Crystal record: Li4ZrS4 (I-42m)

This crystal was built from Cu4ZrS4 (I-42m; itself a constructed crystal) by replacing Cu by Li.

Structure relaxed by r2SCAN in our DFT code. Relaxed separately: the hybrid HSE06 (our DFT code), PBEsol (our DFT code) and the machine-learned potential PET-OMAD-S+D3(BJ).

Computing times, on virtual CPUs of a shared AMD EPYC server
Method | k-points | One run
r2SCAN (our DFT code) | 7×7×7 | 58 s on 1 CPU
PBEsol (our DFT code) | 7×7×7 | 32 s on 1 CPU
SCAN+rVV10 (VASP) | 7×7×7 | not given
HSE06 (our DFT code) | 3×3×3 | 42 s on 1 CPU
HSE12s (VASP) | 3×3×3 | not given
PET-OMAD-S+D3(BJ) | n/a | under 1 s on 1 CPU
One run is the wall time to compute the 9-atom cell from scratch, at fixed geometry with those k-points, plus any analysis of its bands, orbitals and charges, which differs between methods. Semilocal runs correct the energies, forces and stresses of HSE06 (our DFT code) and HSE12s (VASP) for a coarse k-mesh, and a single run's time leaves them out.

The formation energy's elemental references include the S8 molecule. The HSE06 k-mesh is coarse, which can put its gap about 0.1 eV off.

The crystal is tetragonal (I-42m). Its primitive cell in fractional coordinates:
a, b, c = 6.935, 6.935, 6.935 Å; α, β, γ = 128.51°, 128.51°, 75.8°
S 0.1067 0.6462 0
S 0.3538 0.3538 0.4605
S 0.6462 0.1067 0
S 0.8933 0.8933 0.5395
Li 0 0.5 0.5
Li 0.5 0 0.5
Li 0.2863 0.2863 0
Li 0.7137 0.7137 0
Zr 0 0 0

Property | r2SCAN | HSE06 | PBEsol | PET-OMAD-S+D3(BJ)
Band gap (eV) | 3.29 | 3.92 | 2.81 | n/a
Formation energy (eV/atom) | −1.535 | −1.471 | −1.341 | −1.394
Volume per atom (Å³) | 22.06 | 22.02 | 21.45 | 19.90
Mean static permittivity | 6.8 | n/a | 7.0 | n/a
Bulk modulus (GPa) | n/a | n/a | 26 | 31
Harmonic-mean electron mass (m_e) | 0.769 | 0.714 | 0.713 | n/a
Harmonic-mean hole mass (m_e) | 1.64 | 1.58 | 1.53 | n/a
Long-wavelength refractive index | 1.93 | n/a | 2.02 | n/a
Shear modulus (GPa) | n/a | n/a | 13 | 13

In r2SCAN the gap is indirect; the valence edge is mainly S p.

At 0 K, r2SCAN finds no imaginary vibration at the zone centre.